Relaxed surfaces of Mg6Sb3As (P3m1)

Miller indices refer to the conventional cell with roughly a = 4.4 Å, c = 13.8 Å. A slab's termination, or an adsorbate's site, needn't be the most stable one. Unless it was free, the lattice is the bulk crystal's, which may come from another functional.

A (0001) slab (2 As, 12 Mg and 6 Sb atoms), relaxed in r2SCAN+rVV10 with the first 10 atoms held:
20
Lattice="4.4824 0 0 0 7.7637 0 0 0 28.4989" pbc="T T F"
Mg 0 2.588 11.73
Mg 2.241 6.47 11.73
Sb 2.241 1.294 12.74
Sb 0 5.176 12.74
Mg 0 0 14.43
Mg 2.241 3.882 14.43
Sb 0 2.588 16.046
Sb 2.241 6.47 16.046
Mg 2.241 1.294 17.084
Mg 0 5.176 17.084
Mg 0 0.075 8.038
Sb 0 2.639 8.752
Sb 2.241 6.429 8.76
Mg 2.241 1.41 9.84
Mg 0 5.1 9.803
Mg 0 2.397 18.917
Mg 2.241 6.634 19.118
As 2.241 1.363 19.781
As 0 5.073 19.804
Mg 2.241 3.815 20.456

A (11-20) slab (5 As, 30 Mg and 15 Sb atoms), relaxed in r2SCAN+rVV10 with the first 10 atoms held:
50
Lattice="7.7637 0 0 0 14.1789 0 0 0 23.2848" pbc="T T F"
Mg 0 0.033 11.642
Sb 2.588 1.649 11.642
Mg 5.176 2.686 11.642
Mg 2.588 4.616 11.642
As 5.176 5.369 11.642
Mg 0 6.942 11.642
Sb 2.588 8.554 11.642
Mg 5.176 9.602 11.642
Mg 2.588 11.511 11.642
Sb 5.176 12.522 11.642
Sb 2.451 1.832 6.871
Sb 2.492 8.504 6.908
Sb 5.302 12.472 6.85
Mg 5.095 9.609 7.128
Mg 2.703 11.399 7.057
Mg 5.054 2.781 7.249
As 5.299 5.402 7.312
Mg 2.761 4.706 7.365
Mg 0.083 0.052 7.513
Mg 7.713 6.838 7.713
Mg 3.851 0.017 8.971
Mg 3.993 7.019 9.244
Mg 1.356 2.649 9.335
Mg 1.413 9.539 9.278
Mg 6.401 11.623 9.299
Sb 1.372 12.46 9.302
Sb 6.443 1.618 9.384
Sb 6.486 8.697 9.384
Mg 6.445 4.549 9.488
As 1.263 5.346 9.471
Mg 6.445 4.549 13.797
As 1.263 5.346 13.814
Sb 6.443 1.618 13.901
Mg 1.356 2.649 13.95
Sb 6.486 8.697 13.901
Mg 3.993 7.019 14.041
Mg 1.413 9.539 14.006
Mg 6.401 11.623 13.986
Sb 1.372 12.46 13.983
Mg 3.851 0.017 14.314
Mg 7.713 6.838 15.571
Mg 0.083 0.052 15.771
Mg 2.761 4.706 15.92
Mg 5.054 2.781 16.036
As 5.299 5.402 15.973
Mg 5.095 9.609 16.157
Mg 2.703 11.399 16.228
Sb 2.451 1.832 16.413
Sb 2.492 8.504 16.376
Sb 5.302 12.472 16.434

A (0001) slab (1 As, 6 Mg and 3 Sb atoms), relaxed in r2SCAN+rVV10 with the first 4 atoms held:
10
Lattice="4.4824 0 0 -2.2412 3.8819 0 0 0 26.5893" pbc="T T F"
Sb 0 2.588 11.476
Mg 2.241 1.294 12.514
Mg 0 2.588 14.444
As 2.241 1.294 15.196
Mg 0 2.588 7.338
Sb 2.241 1.294 8.099
Mg 0 0 9.842
Mg 0 0 16.729
Sb 0 2.588 18.453
Mg 2.241 1.294 19.212

A (01-12) slab (3 As, 18 Mg and 9 Sb atoms), relaxed in r2SCAN+rVV10 with the first 10 atoms held:
30
Lattice="4.4824 0 0 0 16.1653 0 0 0 23.275" pbc="T T F"
Mg 0 6.535 10.565
Mg 2.241 14.447 10.658
As 2.241 7.817 11.338
Sb 0 15.955 11.308
Mg 2.241 1.893 11.631
Mg 0 9.818 11.718
Sb 0 3.932 11.99
Sb 2.241 11.853 12.079
Mg 2.241 5.464 12.627
Mg 0 13.394 12.71
Mg 0 12.62 7.391
Mg 2.241 4.806 7.522
Sb 2.241 14.158 7.823
As 0 6.052 8.011
Sb 2.241 2.083 8.307
Mg 0 0.114 8.434
Sb 0 10.009 8.433
Mg 2.241 8.096 8.635
Mg 0 3.515 9.226
Mg 2.241 11.485 9.3
Mg 2.241 8.395 13.92
Mg 0 0.227 14.091
As 0 9.655 14.63
Mg 0 3.662 14.859
Mg 2.241 11.575 14.89
Sb 2.241 1.658 14.998
Sb 2.241 5.735 15.47
Sb 0 13.63 15.556
Mg 0 7.301 15.764
Mg 2.241 15.196 15.988

A (01-13) slab (4 As, 24 Mg and 12 Sb atoms), relaxed in r2SCAN+rVV10 with the first 15 atoms held:
40
Lattice="4.4824 0 0 -2.2412 18.3483 0 0 0 26.9206" pbc="T T F"
Mg 2.241 4.389 11.536
Sb 0 9.895 12.037
As 0 5.792 12.058
Mg 2.241 7.828 12.06
Mg 2.241 11.526 12.372
Mg 2.241 14.645 13.16
Mg 0 0.025 13.446
Sb 2.241 2.095 13.42
Sb 0 16.247 13.518
Mg 0 3.719 13.761
Mg 0 6.852 14.536
Sb 2.241 12.359 15.037
As 2.241 8.255 15.058
Mg 0 10.292 15.06
Mg 0 13.99 15.371
Mg 2.241 9.54 7.276
Sb 0 11.031 7.301
Mg 0 2 8.925
Sb 2.241 7.24 9.023
As 2.241 3.308 9.17
Mg 0 5.476 9.289
Mg 0 8.979 9.313
Mg 0 12.176 9.802
Sb 2.241 17.846 10.281
Sb 2.241 13.786 10.527
Mg 0 15.794 10.609
Mg 2.241 1.069 10.782
Mg 0 17.166 16.158
Mg 2.241 2.184 16.259
Sb 0 4.463 16.543
Mg 2.241 6.24 16.768
Sb 0 0.409 16.927
Mg 2.241 9.47 17.363
Mg 2.241 12.776 17.82
As 0 10.751 17.981
Sb 0 14.771 18.164
Mg 2.241 16.38 18.339
Mg 0 5.562 19.04
Mg 0 8.796 19.573
Sb 2.241 7.1 19.68
